Relaxed point defects in InNaMgCd3O6 (C2)

Each is one defect in a periodic cell, named by the atoms that it adds and removes. Nearby atoms may have rearranged, and its site needn't be the most stable one. Unless it was free, the lattice is the bulk crystal's, which may come from another functional.

One O vacancy (Cd18In6Mg6Na6O35, charge +2), loosely relaxed in r2SCAN:
71
Lattice="0 -9.7366 0 -6.5534 -4.8683 -5.3144 3.7431 0 -10.6275" pbc="T T T"
In -2.791 -4.862 -15.918
O -1.671 -13.127 -14.717
O -1.813 -9.623 -14.739
O -1.958 -6.492 -14.667
Cd -0.942 -11.372 -13.277
Cd -3.718 -9.783 -13.304
Cd -0.943 -8.08 -13.277
Cd -1.058 -4.924 -13.179
O -2.671 -11.387 -11.867
O -2.88 -8.208 -11.865
O 0.129 -6.474 -11.921
O -0.054 -3.361 -11.896
O -0.03 -9.61 -11.85
O -2.884 -4.72 -11.819
Mg -4.635 -8.116 -10.651
Na -4.663 -11.361 -10.627
Na 0.95 -11.347 -10.622
In -1.865 -9.718 -10.633
Mg 0.95 -8.169 -10.597
Na -1.885 -6.49 -10.613
Na 3.736 -6.482 -10.62
In 0.939 -4.852 -10.626
Mg -1.898 -3.258 -10.604
O -3.675 -13.076 -9.367
O -1.068 -11.393 -9.372
O -3.705 -9.599 -9.418
O 1.951 -9.608 -9.373
O -0.842 -8.219 -9.402
O -3.899 -6.519 -9.381
O 1.745 -6.521 -9.403
O -0.887 -4.725 -9.394
O 1.996 -3.353 -9.436
Cd -2.804 -11.354 -7.984
Cd -0.002 -9.776 -7.96
Cd -2.808 -8.066 -7.982
Cd -5.609 -6.493 -7.965
Cd -0.008 -6.526 -8.002
Cd -2.811 -4.909 -7.964
Cd 0.042 -3.177 -8.017
Cd 2.8 -1.649 -7.974
Cd 2.779 -8.048 -7.942
O -4.576 -11.342 -6.608
O 0.948 -4.718 -6.589
O 1.049 -1.651 -6.557
O -1.946 -9.615 -6.536
O -4.785 -8.212 -6.547
O 0.821 -8.2 -6.52
O -1.746 -6.482 -6.531
O -4.703 -4.732 -6.498
O -2.049 -3.444 -6.369
Mg -3.867 -12.835 -5.447
Na -3.783 -6.551 -5.368
In -0.783 -4.866 -5.418
Na -0.951 -11.364 -5.314
In -3.747 -9.702 -5.316
In 1.85 -9.719 -5.305
Mg -6.542 -8.134 -5.318
Mg -0.953 -8.141 -5.319
O -2.944 -11.458 -4.068
O 0.028 -9.598 -4.075
O -2.72 -8.201 -4.079
O -0.217 -6.458 -4.074
O -0.008 -3.378 -4.078
Cd 0.94 -8.082 -2.67
Cd 0.939 -4.894 -2.671
Cd -1.875 -9.784 -2.647
Cd -1.826 -6.599 -2.57
Cd -1.859 -3.141 -2.623
O -1.026 -4.751 -1.303
O -1.002 -8.229 -1.199
O -0.782 -1.638 -1.237

One O vacancy (Cd18In6Mg6Na6O35), loosely relaxed in r2SCAN:
71
Lattice="0 -9.7366 0 -6.5534 -4.8683 -5.3144 3.7431 0 -10.6275" pbc="T T T"
O -1.778 -13.047 -14.715
O -1.834 -9.566 -14.723
Cd -3.549 -6.5 -13.362
Cd -3.748 -12.928 -13.263
Cd -0.948 -11.37 -13.281
Cd -3.747 -9.772 -13.272
Cd -0.993 -7.976 -13.302
Cd -1.012 -5.007 -13.328
O -2.68 -11.374 -11.859
O -0.068 -9.59 -11.897
O -0.104 -3.396 -11.9
O -2.924 -8.242 -11.811
O 0.169 -6.535 -11.81
O -2.872 -4.693 -11.8
In -4.678 -14.591 -10.63
Na -4.679 -11.355 -10.624
Na 0.938 -11.357 -10.633
In -1.869 -9.721 -10.626
In 3.726 -9.682 -10.609
Mg -4.672 -8.129 -10.638
Mg 0.919 -8.132 -10.631
Na -1.878 -6.483 -10.619
Na 3.73 -6.503 -10.637
In 0.911 -4.865 -10.629
Mg -1.875 -3.262 -10.623
O -3.67 -13.072 -9.375
O -1.058 -11.384 -9.393
O -3.697 -9.615 -9.378
O 1.905 -9.587 -9.407
O -0.847 -8.22 -9.394
O -3.877 -6.51 -9.365
O 1.76 -6.5 -9.358
O -0.884 -4.721 -9.384
O 2.003 -3.346 -9.436
Cd -5.614 -12.933 -7.97
Cd -2.796 -11.375 -7.963
Cd -5.602 -9.788 -7.996
Cd 0.024 -9.786 -7.972
Cd -2.801 -8.065 -7.975
Cd 0.006 -6.506 -7.967
Cd -2.803 -4.901 -7.973
Cd 0.036 -3.178 -7.974
O -4.555 -11.374 -6.552
O -1.745 -6.507 -6.569
O 1.149 -1.636 -6.63
O -1.923 -9.609 -6.537
O -4.807 -8.21 -6.506
O 0.831 -8.212 -6.522
O -4.746 -4.757 -6.507
O 0.878 -4.737 -6.534
O -1.968 -3.339 -6.532
Na -3.692 -6.49 -5.354
In -3.743 -9.716 -5.307
Mg -0.928 -8.137 -5.316
In -0.934 -4.845 -5.315
Mg -3.743 -3.268 -5.309
Na -0.919 -1.619 -5.323
O -2.927 -11.367 -4.057
O 0.05 -9.621 -4.081
O -2.722 -8.208 -4.096
O -0.138 -6.514 -4.07
O -2.765 -4.741 -4.102
O 0.095 -3.337 -4.09
Cd -1.886 -9.781 -2.66
Cd -1.895 -6.513 -2.667
Cd -1.899 -3.201 -2.67
Cd 0.928 -1.639 -2.65
O -1.007 -4.782 -1.271
O -1.024 -8.238 -1.232
O -0.757 -1.678 -1.158
Mg -0.071 -3.414 -0.105

One O vacancy (Cd18In6Mg6Na6O35, charge +1, atomic moments summing to 0.6 μB), relaxed in r2SCAN:
71
Lattice="0 -9.7366 0 -6.5534 -4.8683 -5.3144 3.7431 0 -10.6275" pbc="T T T"
O -1.788 -13.101 -14.707
O -1.835 -9.542 -14.719
Cd -0.938 -11.367 -13.273
Cd -0.95 -8.041 -13.266
Cd -3.645 -6.501 -13.314
Cd -0.959 -4.93 -13.273
O -2.675 -11.373 -11.875
O -0.047 -9.609 -11.866
O -2.893 -8.212 -11.856
O 0.112 -6.506 -11.877
O -2.858 -4.741 -11.855
O -0.083 -3.355 -11.866
Na -4.679 -11.351 -10.629
In -1.865 -9.724 -10.62
Mg 0.916 -8.13 -10.631
Na -1.875 -6.483 -10.613
In 0.922 -4.856 -10.625
Mg -1.867 -3.258 -10.614
Na 0.95 -1.623 -10.623
O -3.653 -13.086 -9.402
O -1.063 -11.381 -9.377
O -3.69 -9.599 -9.403
O 1.964 -9.637 -9.38
O -0.826 -8.225 -9.404
O -3.877 -6.508 -9.372
O 1.742 -6.512 -9.388
O -0.87 -4.722 -9.394
O 2.033 -3.329 -9.417
Cd -5.604 -12.923 -7.988
Cd -2.803 -11.376 -7.961
Cd -5.598 -9.79 -8.003
Cd 0.004 -9.786 -7.963
Cd -2.802 -8.062 -7.979
Cd 0.005 -6.506 -7.969
Cd -2.802 -4.906 -7.98
Cd 2.801 -4.911 -7.959
Cd 0.013 -3.18 -7.964
Cd 2.796 -8.054 -7.948
O -4.561 -11.376 -6.556
O -1.741 -6.507 -6.574
O 1.105 -1.639 -6.592
O -1.93 -9.601 -6.538
O -4.81 -8.211 -6.513
O 0.845 -8.22 -6.535
O -4.757 -4.752 -6.511
O 0.887 -4.731 -6.543
O -1.976 -3.35 -6.534
Na -3.688 -6.489 -5.364
In -3.746 -9.712 -5.313
In 1.872 -9.726 -5.314
Mg -0.929 -8.133 -5.32
In -0.935 -4.85 -5.318
Mg -3.739 -3.275 -5.315
Mg 1.872 -3.259 -5.319
Na -0.925 -1.618 -5.324
O -2.944 -11.371 -4.054
O 0.043 -9.611 -4.074
O -2.746 -8.2 -4.086
O -0.132 -6.513 -4.078
O -2.782 -4.747 -4.092
O 0.08 -3.344 -4.08
Cd -1.878 -9.78 -2.674
Cd -1.885 -6.507 -2.678
Cd -1.881 -3.194 -2.676
Cd 0.934 -1.639 -2.653
O -1.023 -4.785 -1.271
O -1.061 -8.21 -1.24
O -0.737 -1.669 -1.144
Mg -0.074 -3.423 -0.123
In -0.038 -9.642 -0.04
Na -0.012 -6.497 -0.009

One O vacancy (Cd18In6Mg6Na6O35, charge +2), loosely relaxed in HSE06:
71
Lattice="0 -9.7366 0 -6.5534 -4.8683 -5.3144 3.7431 0 -10.6275" pbc="T T T"
In -2.784 -4.857 -15.918
O -1.671 -13.141 -14.707
O -1.8 -9.618 -14.74
O -1.968 -6.485 -14.656
Cd -0.935 -11.377 -13.282
Cd -3.712 -9.778 -13.307
Cd -0.943 -8.083 -13.279
Cd -1.077 -4.918 -13.166
O -2.66 -11.381 -11.884
O -2.877 -8.215 -11.873
O 0.133 -6.461 -11.936
O -0.046 -3.377 -11.909
O -0.044 -9.606 -11.849
O -2.896 -4.715 -11.818
Mg -4.629 -8.114 -10.654
Na -4.661 -11.364 -10.633
Na 0.945 -11.349 -10.624
In -1.873 -9.717 -10.637
Mg 0.95 -8.171 -10.597
Na -1.881 -6.492 -10.609
Na 3.733 -6.483 -10.616
In 0.939 -4.851 -10.627
Mg -1.892 -3.258 -10.604
O -3.671 -13.089 -9.368
O -1.076 -11.382 -9.361
O -3.698 -9.596 -9.422
O 1.964 -9.606 -9.374
O -0.842 -8.236 -9.398
O -3.908 -6.508 -9.37
O 1.733 -6.511 -9.391
O -0.874 -4.721 -9.391
O 1.992 -3.364 -9.431
Cd -5.61 -12.958 -7.983
Cd -2.813 -11.351 -7.993
Cd 0.002 -9.772 -7.956
Cd -2.815 -8.074 -7.987
Cd -5.61 -6.495 -7.962
Cd -0.01 -6.533 -8.004
Cd -2.807 -4.9 -7.956
Cd 0.044 -3.177 -8.019
Cd 2.797 -1.654 -7.976
Cd 2.775 -8.048 -7.943
O -4.568 -11.334 -6.614
O -4.785 -8.224 -6.551
O 0.952 -4.711 -6.602
O 1.061 -1.642 -6.571
O -1.958 -9.615 -6.541
O 0.821 -8.214 -6.523
O -1.74 -6.484 -6.547
O -4.713 -4.729 -6.5
O -2.058 -3.453 -6.361
Mg -3.876 -12.834 -5.446
Na -3.783 -6.557 -5.371
In -0.781 -4.867 -5.431
In -3.743 -9.694 -5.312
In 1.846 -9.718 -5.303
Mg -6.545 -8.137 -5.32
Mg -0.954 -8.148 -5.318
Na -0.948 -1.63 -5.313
O -2.946 -11.453 -4.06
O 0.041 -9.596 -4.072
O -2.719 -8.205 -4.072
O -0.236 -6.448 -4.063
O -0.018 -3.393 -4.07
Cd 0.938 -4.888 -2.671
Cd -1.876 -9.777 -2.648
Cd -1.813 -6.623 -2.551
Cd -1.846 -3.113 -2.609
O -1.043 -4.747 -1.311
O -1 -8.243 -1.199
O -0.772 -1.621 -1.24

One O vacancy (Cd18In6Mg6Na6O35, charge +1, atomic moments summing to 0.6 μB), loosely relaxed in HSE06:
71
Lattice="0 -9.7366 0 -6.5534 -4.8683 -5.3144 3.7431 0 -10.6275" pbc="T T T"
O -1.709 -13.12 -14.721
O -1.802 -9.609 -14.727
O -1.987 -6.487 -14.675
Cd -0.934 -11.374 -13.278
Cd -3.725 -9.775 -13.295
Cd -0.941 -8.073 -13.277
Cd -1.004 -4.911 -13.219
O -2.667 -11.375 -11.883
O -0.056 -9.607 -11.851
O -2.892 -8.221 -11.86
O 0.128 -6.485 -11.888
O -0.079 -3.367 -11.864
O -2.877 -4.729 -11.844
Na -4.668 -11.359 -10.632
In -1.868 -9.719 -10.631
Mg 0.942 -8.154 -10.612
Mg -4.652 -8.128 -10.639
Na -1.879 -6.49 -10.614
Na 3.729 -6.481 -10.62
In 0.932 -4.851 -10.61
Mg -1.882 -3.266 -10.613
Na 0.942 -1.62 -10.63
O -3.657 -13.093 -9.386
O -1.071 -11.379 -9.362
O -3.682 -9.603 -9.411
O 1.953 -9.603 -9.392
O -0.84 -8.23 -9.398
O -3.893 -6.503 -9.369
O 1.738 -6.507 -9.371
O -0.879 -4.73 -9.382
O 1.977 -3.357 -9.409
Cd -2.808 -11.362 -7.985
Cd -5.614 -9.763 -7.977
Cd 0.004 -9.772 -7.964
Cd -2.809 -8.068 -7.979
Cd 2.794 -8.058 -7.957
Cd -0.006 -6.521 -7.978
Cd -2.81 -4.904 -7.961
Cd 0.02 -3.188 -7.99
Cd 2.805 -1.645 -7.975
O -4.565 -11.335 -6.603
O 0.907 -4.723 -6.57
O 1.068 -1.637 -6.572
O -1.946 -9.611 -6.544
O -4.778 -8.223 -6.546
O 0.836 -8.222 -6.531
O -1.745 -6.489 -6.543
O -4.723 -4.724 -6.509
O -2.033 -3.412 -6.418
Mg -3.857 -12.849 -5.432
In -0.835 -4.863 -5.371
In -6.546 -14.592 -5.31
Na -0.941 -11.36 -5.312
In -3.741 -9.698 -5.311
In 1.864 -9.718 -5.31
Mg -0.939 -8.147 -5.314
Na -3.775 -6.537 -5.35
O -2.95 -11.432 -4.068
O 0.053 -9.606 -4.082
O -2.715 -8.215 -4.076
O -0.162 -6.487 -4.06
O 0.058 -3.367 -4.084
Cd -1.876 -9.787 -2.652
Cd 0.932 -8.08 -2.672
Cd -1.883 -3.217 -2.67
Cd 0.929 -1.638 -2.657
Cd -1.85 -6.553 -2.609
O -0.799 -1.635 -1.262
O -1.019 -8.228 -1.219
O -1.017 -4.741 -1.247
Mg -0.002 -3.269 -0.007

One O vacancy (Cd18In6Mg6Na6O35), loosely relaxed in HSE06:
71
Lattice="0 -9.7366 0 -6.5534 -4.8683 -5.3144 3.7431 0 -10.6275" pbc="T T T"
O -1.739 -13.1 -14.735
O -1.801 -9.594 -14.712
O -1.995 -6.481 -14.688
Cd -3.739 -12.929 -13.284
Cd -0.925 -11.375 -13.273
Cd -3.73 -9.77 -13.288
Cd -0.933 -8.058 -13.273
Cd -3.738 -6.507 -13.29
Cd -0.924 -4.901 -13.273
O -2.668 -11.369 -11.885
O -0.059 -9.609 -11.857
O -2.9 -8.224 -11.853
O -2.859 -4.739 -11.869
O 0.133 -6.515 -11.841
O -0.112 -3.358 -11.825
In -4.672 -14.589 -10.627
Na -4.666 -11.356 -10.633
In -1.859 -9.716 -10.63
Mg -4.663 -8.137 -10.631
Mg 0.942 -8.134 -10.63
Na -1.869 -6.486 -10.617
Na 3.724 -6.474 -10.629
In 0.934 -4.848 -10.611
Mg -1.868 -3.274 -10.621
Na 0.948 -1.629 -10.644
O -3.636 -13.096 -9.403
O -1.06 -11.37 -9.363
O -3.663 -9.608 -9.404
O 1.948 -9.596 -9.406
O -0.834 -8.227 -9.395
O -3.87 -6.491 -9.36
O 1.745 -6.499 -9.35
O -0.873 -4.738 -9.373
O 1.965 -3.347 -9.388
Cd -2.806 -11.367 -7.986
Cd 0.011 -9.772 -7.971
Cd -2.799 -8.062 -7.977
Cd -0.001 -6.51 -7.958
Cd -2.807 -4.903 -7.96
Cd 0.005 -3.193 -7.967
O -4.561 -11.331 -6.595
O 1.079 -1.631 -6.577
O -1.934 -9.603 -6.545
O -4.768 -8.221 -6.544
O 0.853 -8.229 -6.54
O -1.744 -6.495 -6.54
O -4.721 -4.711 -6.518
O 0.867 -4.734 -6.543
O -2.019 -3.378 -6.467
Mg -3.84 -12.855 -5.425
In -3.738 -9.699 -5.31
Mg -0.92 -8.145 -5.309
Na -3.772 -6.521 -5.35
In -0.902 -4.854 -5.296
Na -0.933 -1.623 -5.313
O -2.951 -11.403 -4.073
O 0.065 -9.619 -4.094
O -2.71 -8.218 -4.078
O -0.089 -6.527 -4.055
O 0.144 -3.34 -4.1
Cd -1.955 -3.388 -2.787
Cd -1.869 -9.801 -2.655
Cd 0.918 -8.077 -2.674
Cd -1.903 -6.465 -2.694
Cd 0.93 -4.898 -2.66
Cd 0.912 -1.655 -2.674
O -0.806 -1.637 -1.277
O -1.03 -8.211 -1.246
O -0.99 -4.722 -1.193
In -0.006 -9.717 -0.021
Mg -0.015 -3.263 -0.016
